Relaxed surfaces of CaNd8S9F8 (I4/mmm)

Miller indices refer to the conventional cell with roughly a = 4.0 Å, c = 61.7 Å. A slab's termination, or an adsorbate's site, needn't be the most stable one. Unless it was free, the lattice is the bulk crystal's, which may come from another functional.

A (001) slab (1 Ca, 8 F, 8 Nd and 9 S atoms), relaxed in r2SCAN with the first 17 atoms held:
26
Lattice="3.9445 0 0 0 3.9445 0 0 0 43.7676" pbc="T T F"
S 1.972 1.972 12.551
S 0 0 14.617
Nd 1.972 1.972 15.471
F 1.972 0 17.054
F 0 1.972 17.054
Nd 0 0 18.637
S 1.972 1.972 19.492
S 0 0 21.557
Nd 1.972 1.972 22.412
F 1.972 0 23.995
F 0 1.972 23.995
Nd 0 0 25.578
S 1.972 1.972 26.433
S 0 0 28.498
Nd 1.972 1.972 29.353
F 1.972 0 30.931
F 0 1.972 30.931
S 0 0 7.601
Nd 1.972 1.972 8.54
F 1.972 0 10.121
F 0 1.972 10.121
Nd 0 0 11.697
Nd 0 0 32.533
S 1.972 1.972 33.277
S 0 0 35.834
Ca 1.972 1.972 35.942

A (118) slab (4 Ca, 32 F, 32 Nd and 36 S atoms), relaxed in r2SCAN with the first 46 atoms held:
104
Lattice="5.5784 0 0 2.7892 32.9144 0 0 0 25.749" pbc="T T F"
Nd 2.789 9.954 10.923
S 2.789 18.234 10.941
Nd 5.578 2.479 11.194
S 5.578 10.759 11.213
F 4.184 22.939 11.154
F 6.973 22.939 11.154
F 1.395 15.468 11.427
F 4.184 15.468 11.427
S 2.789 3.283 11.484
S 5.578 20.177 11.641
S 2.789 28.187 11.562
Ca 5.578 28.187 11.562
F 1.395 7.992 11.698
F 4.184 7.992 11.698
S 2.789 12.701 11.912
Nd 2.789 20.981 11.931
F 1.395 0.521 11.971
F 4.184 0.521 11.971
S 5.578 5.226 12.184
Nd 5.578 13.506 12.202
Nd 2.789 6.03 12.474
S 5.578 30.744 12.484
Nd 2.789 31.458 12.741
Nd 5.578 23.971 13.008
Nd 2.789 16.484 13.275
S 2.789 24.684 13.265
Nd 5.578 9.009 13.547
S 5.578 17.288 13.565
Nd 2.789 1.533 13.818
S 2.789 9.813 13.837
F 4.184 21.993 13.778
F 6.973 21.993 13.778
S 5.578 2.337 14.108
F 1.395 14.522 14.051
F 4.184 14.522 14.051
Ca 2.789 27.242 14.187
S 5.578 27.242 14.187
F 1.395 7.047 14.322
F 4.184 7.047 14.322
S 2.789 19.232 14.265
S 5.578 11.756 14.536
Nd 5.578 20.036 14.555
F 4.184 32.49 14.595
F 6.973 32.49 14.595
S 2.789 4.281 14.808
Nd 2.789 12.56 14.826
S 2.789 26.459 7.839
S 5.578 19.178 8.116
Nd 5.578 26.071 8.094
Nd 2.789 18.479 8.281
S 2.789 11.733 8.412
Nd 5.578 10.98 8.558
F 4.322 23.883 8.581
F 6.835 23.883 8.581
S 5.578 4.265 8.677
S 5.578 28.814 8.723
Nd 2.789 3.537 8.828
F 1.517 16.446 8.825
F 4.061 16.446 8.825
S 2.789 21.138 9.047
Ca 2.789 28.998 9.005
F 1.281 9.003 9.139
F 4.297 9.003 9.139
S 5.578 13.665 9.32
Nd 5.578 21.942 9.298
F 1.515 1.538 9.418
F 4.063 1.538 9.418
S 2.789 6.2 9.587
Nd 2.789 14.458 9.573
Nd 5.578 6.996 9.857
S 2.789 31.626 9.857
Nd 2.789 24.747 10.229
Nd 5.578 32.517 10.18
Nd 5.578 17.349 10.527
S 5.578 25.644 10.742
S 2.789 29.785 15.007
Nd 5.578 5.166 15.222
Nd 5.578 30.682 15.52
Nd 2.789 22.912 15.569
Nd 5.578 15.519 15.892
S 5.578 23.803 15.892
Nd 2.789 8.056 16.176
S 2.789 16.314 16.162
F 4.063 20.976 16.331
F 7.093 20.976 16.331
S 5.578 8.85 16.429
Nd 5.578 0.573 16.451
F 1.281 13.512 16.61
F 4.297 13.512 16.61
S 2.789 1.376 16.702
Ca 5.578 26.431 16.744
F 1.517 6.068 16.924
F 4.061 6.068 16.924
Nd 2.789 18.978 16.921
S 2.789 26.615 17.026
S 5.578 18.25 17.072
Nd 5.578 11.535 17.191
F 4.046 31.546 17.168
F 7.111 31.546 17.168
S 2.789 10.782 17.337
Nd 2.789 4.036 17.468
S 5.578 3.337 17.633
Nd 2.789 29.358 17.655
S 5.578 28.969 17.91

A (101) slab (3 Ca, 24 F, 24 Nd and 27 S atoms), relaxed in r2SCAN with the first 29 atoms held:
78
Lattice="3.9445 0 0 -1.9723 31.0286 0 0 0 27.175" pbc="T T F"
Nd 1.972 3.093 11.44
F 0 4.69 11.542
S 1.972 7.118 11.697
Nd 1.972 10.032 11.882
F 0 11.612 11.983
S 1.972 14.045 12.138
Nd 1.972 16.959 12.323
F 0 18.539 12.424
S 1.972 20.972 12.579
Nd 1.972 23.886 12.765
F 0 25.461 12.865
S 1.972 27.814 13.015
Ca 1.972 30.527 13.188
S 0 2.211 13.36
F 1.972 4.565 13.51
Nd 0 6.14 13.61
S 0 9.054 13.796
F 1.972 11.487 13.951
Nd 0 13.067 14.052
S 0 15.98 14.237
F 1.972 18.413 14.392
Nd 0 19.993 14.493
S 0 22.908 14.678
F 1.972 25.336 14.833
Nd 0 26.932 14.935
S 0 30.402 15.156
Nd 1.972 2.843 15.377
F 0 4.439 15.478
S 1.972 6.867 15.633
F 0 10.442 6.989
F 0 17.445 7.451
S 1.972 7.116 7.711
Nd 1.972 9.738 7.943
F 0 24.36 7.872
S 1.972 14.089 8.16
Nd 1.972 16.759 8.406
S 1.972 21.063 8.619
Nd 1.972 23.781 8.874
S 1.972 27.814 9.029
Ca 1.972 30.515 9.478
Nd 0 6.272 9.6
S 0 2.117 9.769
F 1.972 4.815 9.754
S 0 9.255 9.946
F 1.972 11.667 9.962
Nd 0 13.297 10.05
F 1.972 18.557 10.345
S 0 16.185 10.376
Nd 0 20.269 10.475
S 0 23.105 10.827
F 1.972 25.415 10.825
Nd 0 27.246 10.874
S 0 30.176 11.26
Nd 1.972 9.807 15.81
F 0 11.45 16.002
S 1.972 13.814 16.05
Nd 1.972 16.695 16.283
F 0 18.419 16.488
S 1.972 20.748 16.491
Nd 1.972 23.577 16.701
S 1.972 27.632 16.942
F 0 25.374 16.973
Ca 1.972 30.302 17.007
S 0 2.112 17.572
Nd 0 6.491 17.587
S 0 9.104 17.826
Nd 0 13.312 18.012
S 0 15.984 18.23
Nd 0 20.198 18.436
F 1.972 5.645 18.573
S 0 22.918 18.665
Nd 0 26.981 18.827
F 1.972 12.675 19.025
S 0 29.895 19.149
F 1.972 19.599 19.46
Nd 1.972 1.45 19.572
F 1.972 26.549 19.922
F 0 1.771 20.73

A (114) slab (4 Ca, 32 F, 32 Nd and 36 S atoms), relaxed in r2SCAN with the first 39 atoms held:
104
Lattice="5.5784 0 0 2.7892 31.4643 0 0 0 26.5001" pbc="T T F"
Nd 2.789 23.926 11.313
S 2.789 8.929 11.445
Nd 5.578 9.77 11.597
F 4.184 18.406 11.736
F 6.973 18.406 11.736
Nd 5.578 27.054 11.876
F 1.395 4.254 12.02
F 4.184 4.254 12.02
S 2.789 27.8 12.011
Nd 2.789 12.886 12.158
S 5.578 13.727 12.31
Ca 2.789 30.475 12.493
S 5.578 30.475 12.493
S 2.789 15.759 12.676
Nd 5.578 16.601 12.827
S 5.578 1.686 12.975
F 4.184 25.232 12.965
F 6.973 25.232 12.965
Nd 2.789 2.432 13.109
F 1.395 11.081 13.25
F 4.184 11.081 13.25
Nd 2.789 19.716 13.389
S 5.578 20.558 13.54
Nd 5.578 5.56 13.673
S 2.789 6.401 13.824
S 2.789 22.591 13.906
Nd 5.578 23.432 14.058
S 5.578 8.434 14.19
Nd 2.789 9.275 14.342
F 4.184 17.911 14.481
F 6.973 17.911 14.481
Nd 2.789 26.559 14.621
F 1.395 3.76 14.765
F 4.184 3.76 14.765
S 5.578 27.306 14.756
Nd 5.578 12.391 14.903
S 2.789 13.233 15.055
S 2.789 29.981 15.238
Ca 5.578 29.981 15.238
S 5.587 21.526 7.894
F 1.389 12.007 8.033
S 2.692 7.362 8.168
Nd 2.8 20.86 8.183
S 2.793 23.796 8.242
Nd 5.513 6.717 8.467
S 5.425 9.471 8.686
Nd 5.581 24.249 8.756
Nd 2.618 10.223 8.93
S 5.578 28.045 8.919
F 4.07 18.975 9.011
F 7.127 18.987 9.007
F 4.27 4.826 9.347
Nd 2.789 27.84 9.331
F 1.223 4.812 9.353
Nd 5.735 13.458 9.515
S 2.929 14.235 9.494
S 2.788 30.567 9.532
Ca 5.577 30.829 9.815
S 5.653 16.278 9.895
Nd 2.827 17.053 10.1
S 2.782 2.083 10.209
F 4.204 25.689 10.258
F 6.957 25.691 10.256
Nd 5.564 3.037 10.432
F 4.165 11.586 10.448
F 1.39 11.558 10.605
Nd 5.592 20.054 10.579
S 2.799 21.122 10.823
Nd 2.759 6.002 10.883
S 5.56 6.951 11.148
S 5.582 22.997 11.121
S 5.596 15.216 15.337
S 2.776 1.172 15.597
F 4.176 24.703 15.628
F 6.982 24.704 15.628
Nd 2.821 16.252 15.678
F 4.188 10.593 15.885
Nd 5.562 2.159 16.021
F 1.408 10.564 16.027
Nd 5.59 19.272 16.122
S 2.796 20.037 16.277
Nd 2.752 5.071 16.435
S 5.506 5.915 16.546
S 5.582 22.043 16.565
Nd 2.791 22.936 16.858
S 2.653 7.931 16.982
Nd 5.42 8.725 16.999
F 4.358 17.337 17.191
F 6.892 17.322 17.204
Nd 5.58 25.677 17.38
S 2.789 26.899 17.398
F 1.507 3.275 17.466
F 4.016 3.261 17.467
Nd 2.96 11.955 17.574
S 5.732 12.686 17.787
Ca 2.785 29.588 17.908
Nd 5.642 15.466 18.035
S 5.573 29.919 18.115
Nd 2.777 1.198 18.317
S 2.887 14.782 18.33
F 4.17 24.164 18.289
F 6.99 24.165 18.289
F 4.182 10.155 18.466
S 5.567 0.852 18.615

A (103) slab (3 Ca, 24 F, 24 Nd and 27 S atoms), relaxed in r2SCAN with the first 30 atoms held:
78
Lattice="3.9445 0 0 -1.9723 31.526 0 0 0 27.9558" pbc="T T F"
F 1.972 9.578 11.812
Nd 1.972 0.824 12.147
Nd 0 11.133 12.109
Nd 1.972 22.029 12.183
F 0 2.395 12.447
F 0 23.579 12.479
S 0 14.001 12.657
S 1.972 4.785 12.904
S 1.972 25.895 12.921
F 1.972 16.395 13.114
Nd 0 17.95 13.411
Ca 1.972 28.565 13.431
Nd 1.972 7.653 13.452
F 0 9.208 13.749
S 1.972 31.235 13.942
S 0 20.819 13.959
S 1.972 11.603 14.206
F 1.972 2.025 14.384
F 1.972 23.208 14.416
Nd 0 3.575 14.68
Nd 0 24.78 14.716
Nd 1.972 14.471 14.754
F 0 16.025 15.051
S 0 6.443 15.228
S 0 28.195 15.369
S 1.972 18.42 15.509
F 1.972 8.838 15.686
Nd 1.972 0.083 16.021
Nd 0 10.393 15.983
Nd 1.972 21.288 16.057
F 1.972 11.934 7.014
F 0 23.177 7.438
S 1.972 19.808 7.731
Nd 0 12.303 8.148
Nd 1.972 22.425 8.322
S 0 14.827 8.727
F 0 9.08 8.75
S 1.972 5.407 8.938
S 1.972 26.444 8.984
F 1.972 17.237 9.417
Nd 1.972 7.953 9.538
Nd 0 18.737 9.452
Ca 1.972 29.056 9.761
S 1.972 11.996 10.19
S 0 21.503 10.191
S 0 0.124 10.341
F 1.972 23.823 10.455
F 1.972 2.807 10.658
Nd 0 4.227 10.723
Nd 1.972 15.305 10.728
Nd 0 25.609 10.721
F 0 16.747 11.214
S 0 7.192 11.385
S 0 28.507 11.488
S 1.972 19.165 11.742
F 0 1.506 16.466
F 0 22.956 16.554
S 1.972 3.991 16.787
S 0 13.707 16.758
S 1.972 25.195 16.8
Ca 1.972 27.845 17.192
Nd 0 17.692 17.348
Nd 1.972 6.995 17.373
F 0 8.443 17.422
S 0 20.315 17.942
S 1.972 10.77 18.046
S 1.972 30.532 18.131
F 1.972 16.728 18.237
Nd 0 24.369 18.615
Nd 0 3.414 18.703
Nd 1.972 13.23 18.755
S 0 5.961 19.23
S 0 27.155 19.279
F 1.972 2.457 19.585
F 1.972 23.752 19.622
F 0 13.556 19.93
Nd 0 29.676 20.028
F 1.972 29.841 21.224

A (107) slab (3 Ca, 24 F, 24 Nd and 27 S atoms), relaxed in r2SCAN with the first 33 atoms held:
78
Lattice="3.9445 0 0 -1.9723 33.904 0 0 0 27.7311" pbc="T T F"
Nd 1.972 28.738 11.577
F 0 0.531 11.957
S 0 5.447 11.989
Nd 0 25.032 12.084
S 1.972 10.703 12.173
F 1.972 15.615 12.204
Ca 1.972 21.054 12.47
F 1.972 26.494 12.735
S 1.972 31.405 12.766
S 1.972 2.758 12.95
Nd 0 17.076 12.855
F 1.972 7.673 12.982
Nd 1.972 13.37 13.363
Nd 0 9.119 13.627
S 1.972 23.537 13.576
S 0 28.716 13.726
F 0 33.632 13.758
F 0 14.812 14.005
Nd 1.972 5.425 14.139
S 0 20.251 14.271
Nd 0 1.174 14.403
F 0 25.691 14.537
F 0 6.87 14.783
S 0 11.786 14.816
Nd 0 31.383 14.915
S 1.972 16.965 14.965
Nd 1.972 27.132 15.179
S 0 3.84 15.592
F 1.972 32.829 15.56
Nd 0 23.426 15.686
S 1.972 9.097 15.776
F 1.972 14.008 15.806
Ca 1.972 19.448 16.072
S 1.972 19.855 7.717
S 1.972 12.327 8.622
F 1.972 16.791 8.626
Ca 1.972 22.246 9.016
Nd 0 18.644 9.138
S 1.972 4.433 9.383
F 1.972 9.057 9.397
Nd 0 10.794 9.908
Nd 1.972 14.863 9.851
F 1.972 1.152 10.186
S 1.972 24.642 10.199
S 0 30.443 10.23
F 0 16.198 10.322
S 0 21.287 10.546
Nd 1.972 6.956 10.589
Nd 0 2.856 10.694
F 0 8.332 11.054
F 0 27.325 11.122
S 0 13.352 11.298
Nd 0 32.922 11.386
S 1.972 18.463 11.477
Nd 0 15.39 16.289
S 1.972 1.174 16.521
F 1.972 24.768 16.455
S 1.972 29.86 16.462
F 1.972 6.221 16.743
Nd 1.972 11.588 17.049
Nd 0 7.556 17.159
S 0 27.15 17.346
S 1.972 21.888 17.534
F 0 13.513 17.607
F 0 32.241 17.561
Nd 1.972 3.742 17.837
S 0 18.214 17.831
Nd 1.972 33.64 17.933
F 0 5.498 18.38
S 0 10.113 18.404
Nd 0 29.961 18.624
Nd 0 20.482 19.145
Nd 1.972 26.184 19.098
S 0 2.224 19.184
F 1.972 31.6 19.186
F 0 25.142 19.809
S 1.972 28.595 20.157
F 1.972 20.376 20.34

A (105) slab (3 Ca, 24 F, 24 Nd and 27 S atoms), relaxed in r2SCAN with the first 38 atoms held:
78
Lattice="3.9445 0 0 -1.9723 32.4981 0 0 0 29.3622" pbc="T T F"
F 0 31.35 12.206
F 0 6.06 12.431
Nd 1.972 18.976 12.405
S 0 25.915 12.545
Nd 0 0.356 12.685
F 1.972 13.272 12.658
F 0 20.479 12.884
Nd 0 14.78 13.138
S 1.972 8.383 13.171
S 0 3.139 13.571
S 1.972 22.726 13.599
Nd 0 29.227 13.6
S 0 17.563 14.025
Nd 1.972 11.165 14.057
F 1.972 30.752 14.085
F 1.972 5.462 14.311
Ca 1.972 25.316 14.424
F 0 12.673 14.537
S 1.972 0.572 14.823
Nd 0 6.97 14.791
F 1.972 19.881 14.763
Nd 0 21.406 15.248
S 1.972 27.907 15.249
S 1.972 14.996 15.277
Nd 1.972 3.355 15.709
S 0 9.752 15.677
F 0 30.154 15.964
F 0 4.863 16.19
Nd 1.972 17.779 16.163
S 0 24.718 16.303
F 1.972 12.075 16.417
Nd 1.972 31.657 16.443
F 0 19.283 16.642
S 1.972 7.186 16.93
Nd 0 13.583 16.897
S 0 1.942 17.329
S 1.972 21.53 17.358
Nd 0 28.031 17.358
S 1.972 17.072 7.736
F 0 20.504 7.809
Nd 1.972 19.634 8.603
F 1.972 14.103 8.942
Nd 0 15.83 9.295
S 1.972 9.608 9.452
S 1.972 23.849 9.86
Nd 1.972 12.218 10.39
S 0 18.571 10.357
F 1.972 6.465 10.605
F 0 13.634 10.641
F 1.972 20.936 10.841
Ca 1.972 26.436 10.844
Nd 0 8.208 10.938
S 1.972 1.911 11.162
Nd 0 22.743 11.386
S 1.972 16.088 11.529
S 1.972 28.901 11.696
Nd 1.972 4.488 12.031
S 0 10.929 11.985
S 0 16.402 17.792
Nd 1.972 9.863 17.889
F 1.972 29.431 18.021
Ca 1.972 24.123 18.061
F 1.972 4.444 18.206
F 0 11.724 18.298
Nd 0 5.912 18.459
S 0 31.891 18.59
Nd 0 20.446 19.039
S 1.972 26.679 19.329
S 0 8.522 19.428
Nd 1.972 2.298 19.502
F 0 3.976 19.885
F 1.972 19.763 19.979
S 0 23.144 20.034
Nd 1.972 31.098 20.412
Nd 0 25.554 21.089
S 0 1.115 21.192
F 0 30.09 21.209
F 1.972 25.575 22.297
